Relaxed structures from a DFT study of one Ar atom on free-standing graphene with a ten-atom hole (two fused rings) whose 8 rim atoms each carry one H

They can include metastable forms, forms that only their symmetry keeps from distorting, and reference structures, such as a clean host or a free molecule. Many lattices were held, and may come from another functional. Learned potentials proposed many of the starting structures, and made any amorphous part.

A sheet (86 C and 8 H atoms), relaxed in r2SCAN+rVV10:
94
Lattice="14.7362 8.508 0 -14.7362 8.508 0 0 0 14" pbc="T T F"
C -3.091 1.784 6.992
H -0.974 1.914 6.992
H 2.185 1.974 6.996
C -4.32 2.493 6.992
C -1.887 2.497 6.992
C 3.117 2.513 6.997
H 0.616 2.879 6.994
C -6.757 3.901 6.995
C -4.305 3.905 6.993
C -1.849 3.879 6.993
C 3.084 3.905 6.997
C 5.527 3.903 6.999
C 0.616 3.957 6.994
C -7.982 4.608 6.997
C -5.534 4.614 6.994
C -3.076 4.605 6.993
C -0.6 4.613 6.994
C 1.837 4.624 6.996
C 4.304 4.617 6.998
C 6.758 4.61 6.999
C -10.42 6.016 7.001
C -7.976 6.024 6.997
C -5.529 6.025 6.995
C -3.074 6.023 6.994
C -0.614 6.032 6.995
C 1.844 6.037 6.997
C 4.301 6.038 6.998
C 6.758 6.032 6.998
C 9.204 6.022 6.998
C -11.649 6.724 7.003
C -9.204 6.733 6.999
C -6.757 6.733 6.997
C -4.299 6.73 6.995
C -1.844 6.737 6.996
C 0.613 6.739 6.997
C 3.076 6.745 6.998
C 5.527 6.743 6.998
C 7.979 6.735 6.998
C 10.44 6.719 6.997
C -11.632 8.126 7.004
C -9.211 8.148 6.999
C -4.302 8.15 6.997
C -1.845 8.148 6.997
C -6.761 8.152 6.998
C 0.611 8.159 6.998
C 3.073 8.16 6.998
C 5.527 8.158 6.997
C 7.983 8.159 6.996
C 10.452 8.17 6.995
H 12.59 8.392 6.993
H -12.594 8.625 7.007
C -10.456 8.847 7
C -7.986 8.858 6.999
C -5.531 8.858 6.998
C -3.077 8.857 6.998
C -0.615 8.858 6.999
C 1.842 8.869 6.999
C 4.298 8.867 6.998
C 6.757 8.864 6.996
C 9.208 8.869 6.995
C 11.629 8.891 6.993
C -10.443 10.298 6.999
C -7.982 10.282 6.999
C -5.53 10.273 6.999
C -3.079 10.272 6.999
C -0.617 10.277 7
C 1.841 10.28 7
C 4.295 10.287 6.998
C 6.753 10.284 6.996
C 9.201 10.284 6.994
C -9.208 10.995 6.999
C -6.761 10.985 7
C -4.305 10.978 7
C -1.847 10.979 7
C 0.61 10.985 7.001
C 3.071 10.993 7
C 5.526 10.992 6.997
C 7.973 10.993 6.995
C -6.761 12.407 7
C -4.307 12.4 7
C -1.84 12.393 7.001
C 0.596 12.403 7.003
C 3.073 12.411 7.001
C 5.531 12.403 6.998
C -5.531 13.114 6.999
C -3.088 13.112 7
C -0.62 13.06 7.003
C 1.846 13.138 7.004
C 4.302 13.112 7
H -0.619 14.137 7.006
C -3.121 14.503 6.997
C 1.883 14.52 7.006
H -2.188 15.043 6.995
H 0.97 15.103 7.008

A sheet (1 Ar, 86 C and 8 H atoms), relaxed in r2SCAN+rVV10:
95
Lattice="14.7362 8.508 0 -14.7362 8.508 0 0 0 14" pbc="T T F"
H -12.591 8.625 4.547
H 0.972 15.102 4.546
C -3.089 1.784 4.563
H -0.971 1.914 4.556
H 2.187 1.974 4.57
C -4.318 2.493 4.568
C -1.885 2.496 4.562
C 3.12 2.513 4.568
H 0.618 2.879 4.572
C -6.755 3.901 4.571
C -4.303 3.905 4.57
C -1.847 3.878 4.567
C 3.087 3.904 4.57
C 5.529 3.902 4.569
C 0.618 3.956 4.571
C -7.98 4.607 4.569
C -5.532 4.613 4.571
C -3.074 4.605 4.57
C -0.598 4.613 4.569
C 1.839 4.623 4.571
C 4.306 4.616 4.57
C 6.76 4.609 4.569
C -10.418 6.015 4.562
C -7.974 6.024 4.568
C -5.527 6.025 4.571
C -3.072 6.023 4.571
C -0.611 6.032 4.57
C 1.846 6.037 4.57
C 4.304 6.038 4.57
C 6.76 6.031 4.57
C 9.206 6.021 4.569
C -11.646 6.724 4.556
C -9.202 6.733 4.565
C -6.754 6.733 4.57
C -4.296 6.73 4.571
C -1.842 6.736 4.57
C 0.616 6.739 4.57
C 3.078 6.745 4.57
C 5.529 6.743 4.571
C 7.981 6.734 4.57
C 10.442 6.718 4.568
C -11.63 8.125 4.554
C -9.209 8.147 4.565
C -4.3 8.149 4.571
C -1.843 8.147 4.57
C -6.759 8.152 4.569
C 0.613 8.159 4.57
C 3.076 8.16 4.57
C 5.529 8.158 4.571
C 7.985 8.158 4.57
C 10.454 8.169 4.566
H 12.592 8.391 4.553
C -10.453 8.847 4.561
C -7.984 8.857 4.568
C -5.528 8.858 4.57
C -3.075 8.856 4.57
C -0.612 8.857 4.569
C 1.844 8.868 4.569
C 4.301 8.867 4.57
C 6.76 8.864 4.571
C 9.21 8.868 4.569
C 11.631 8.891 4.561
C -10.441 10.297 4.565
C -7.98 10.281 4.568
C -5.528 10.273 4.57
C -3.077 10.271 4.57
C -0.615 10.277 4.568
C 1.843 10.279 4.567
C 4.297 10.286 4.569
C 6.755 10.283 4.571
C 9.203 10.283 4.57
C -9.205 10.994 4.567
C -6.759 10.984 4.569
C -4.303 10.978 4.57
C -1.845 10.979 4.569
C 0.612 10.984 4.566
C 3.073 10.993 4.567
C 5.528 10.991 4.57
C 7.975 10.992 4.571
C -6.759 12.406 4.569
C -4.305 12.399 4.569
C -1.838 12.392 4.569
C 0.599 12.403 4.564
C 3.075 12.411 4.564
C 5.533 12.403 4.568
C -5.529 13.114 4.569
C -3.086 13.112 4.57
C -0.617 13.059 4.567
C 1.848 13.137 4.56
C 4.304 13.111 4.565
H -0.617 14.137 4.567
C -3.119 14.503 4.57
C 1.885 14.52 4.553
H -2.186 15.042 4.571
Ar 0.47 16.72 9.454

A sheet (1 Ar, 86 C and 8 H atoms), relaxed in r2SCAN+rVV10:
95
Lattice="14.7362 8.508 0 -14.7362 8.508 0 0 0 14" pbc="T T F"
H -12.587 8.626 5.835
H 0.975 15.098 5.829
C -11.645 6.724 5.911
C -11.628 8.125 5.892
C 1.887 14.518 5.889
H 2.186 1.972 6.021
C 3.119 2.512 6.018
C 3.086 3.904 6.043
C 5.529 3.902 6.033
C -7.98 4.608 6.042
C 4.306 4.616 6.041
C 6.76 4.61 6.045
C -10.417 6.015 5.972
C -7.974 6.024 6.03
C -9.202 6.733 5.997
C -6.754 6.733 6.044
C -9.209 8.148 5.992
C -6.759 8.153 6.037
C 0.614 8.159 6.047
C 3.075 8.16 6.046
C -10.452 8.847 5.955
C -7.984 8.858 6.017
C -5.528 8.859 6.046
C -0.612 8.858 6.046
C 1.844 8.869 6.037
C 4.3 8.867 6.047
C -10.441 10.297 5.99
C -7.98 10.282 6.019
C -5.528 10.274 6.044
C -3.076 10.272 6.049
C -0.614 10.278 6.032
C 1.843 10.28 6.019
C 4.297 10.286 6.038
C -9.206 10.994 6.012
C -6.759 10.985 6.036
C -4.302 10.979 6.049
C -1.845 10.98 6.04
C 0.613 10.985 6.011
C 3.073 10.994 6.018
C 5.528 10.992 6.045
C -6.759 12.407 6.045
C -1.837 12.394 6.04
C 0.599 12.404 5.987
C 3.076 12.411 5.991
C 5.533 12.403 6.03
C -0.616 13.061 6.013
C 1.849 13.137 5.953
C 4.304 13.112 5.997
H -0.615 14.139 6.013
C -3.089 1.785 6.08
H -0.972 1.914 6.068
C -4.318 2.494 6.084
C -1.885 2.497 6.077
H 0.617 2.878 6.1
C -6.755 3.901 6.063
C -4.304 3.905 6.081
C -1.847 3.879 6.082
C 0.618 3.956 6.082
C -5.532 4.614 6.071
C -3.075 4.606 6.081
C -0.598 4.613 6.079
C 1.839 4.623 6.063
C -5.527 6.026 6.062
C -3.072 6.024 6.073
C -0.611 6.032 6.068
C 1.846 6.037 6.057
C 4.303 6.038 6.051
C 6.76 6.032 6.056
C 9.206 6.022 6.065
C -4.296 6.731 6.065
C -1.842 6.737 6.066
C 0.616 6.739 6.059
C 3.078 6.745 6.051
C 5.529 6.743 6.055
C 7.981 6.735 6.065
C 10.442 6.719 6.076
C -1.843 8.148 6.056
C -4.3 8.15 6.056
C 5.529 8.158 6.057
C 7.984 8.159 6.072
C 10.454 8.17 6.079
H 12.591 8.392 6.062
C -3.074 8.857 6.054
C 6.759 8.864 6.065
C 9.209 8.869 6.08
C 11.63 8.891 6.074
C 6.755 10.284 6.062
C 9.203 10.284 6.08
C 7.975 10.993 6.071
C -4.305 12.4 6.054
C -5.528 13.114 6.056
C -3.085 13.113 6.06
C -3.118 14.504 6.079
H -2.185 15.044 6.097
Ar 0.073 16.883 8.171

A sheet (1 Ar, 86 C and 8 H atoms), relaxed in r2SCAN+rVV10:
95
Lattice="14.7362 8.508 0 -14.7362 8.508 0 0 0 14" pbc="T T F"
Ar 14.68 8.526 5.838
H 2.186 1.973 7.939
H -0.617 14.138 7.942
C -4.318 2.493 8.038
C 3.119 2.512 7.956
H 0.616 2.878 8.001
C -6.755 3.901 7.981
C -4.304 3.905 8.016
C 3.086 3.904 7.969
C 5.529 3.902 7.974
C 0.617 3.956 8.004
C -7.98 4.607 7.966
C -5.532 4.613 7.99
C -3.075 4.605 8.021
C -0.598 4.613 8.025
C 1.838 4.623 7.984
C 4.305 4.616 7.975
C 6.76 4.61 7.982
C -10.418 6.015 7.959
C -7.974 6.024 7.961
C -5.527 6.025 7.978
C -3.072 6.023 8
C -0.612 6.032 8.007
C 1.845 6.037 7.985
C 4.303 6.038 7.978
C 6.759 6.031 7.989
C 9.206 6.022 8.009
C -11.646 6.724 7.972
C -9.202 6.733 7.958
C -6.755 6.733 7.966
C -4.297 6.73 7.984
C -1.843 6.737 8.001
C 0.615 6.739 7.992
C 3.077 6.745 7.978
C 5.529 6.743 7.982
C 7.98 6.734 8.003
C 10.442 6.719 8.026
C -11.63 8.125 7.979
C -9.209 8.147 7.959
C -4.3 8.149 7.978
C -1.843 8.148 7.987
C -6.759 8.152 7.965
C 0.613 8.159 7.982
C 3.075 8.16 7.975
C 5.529 8.158 7.98
C 7.984 8.159 8.002
H -12.591 8.625 7.998
C -10.454 8.846 7.965
C -7.984 8.857 7.962
C -5.529 8.858 7.971
C -3.075 8.856 7.981
C -0.613 8.857 7.982
C 1.843 8.868 7.975
C 4.3 8.867 7.973
C 6.759 8.864 7.986
C 9.209 8.869 8.023
C -10.442 10.297 7.962
C -7.98 10.281 7.968
C -5.528 10.273 7.974
C -3.077 10.272 7.977
C -0.615 10.277 7.974
C 1.843 10.279 7.969
C 4.297 10.286 7.966
C 6.755 10.283 7.98
C 9.203 10.283 8.017
C -9.206 10.994 7.969
C -6.759 10.985 7.974
C -4.303 10.978 7.978
C -1.846 10.979 7.974
C 0.612 10.984 7.969
C 3.073 10.993 7.963
C 5.528 10.991 7.967
C 7.974 10.992 7.99
C -6.76 12.407 7.983
C -4.305 12.4 7.985
C -1.838 12.393 7.97
C 0.598 12.403 7.964
C 3.075 12.411 7.96
C 5.533 12.402 7.962
C -5.529 13.114 7.992
C -3.086 13.113 7.984
C -0.617 13.06 7.958
C 1.848 13.137 7.966
C 4.304 13.111 7.958
C -3.119 14.504 8.004
C 1.885 14.519 7.98
H -2.186 15.044 8
H 0.972 15.102 7.999
C -3.091 1.785 8.091
C -1.886 2.498 8.108
C -1.848 3.879 8.054
C 10.453 8.17 8.055
C 11.629 8.891 8.11
H -0.973 1.917 8.159
H 12.588 8.391 8.162
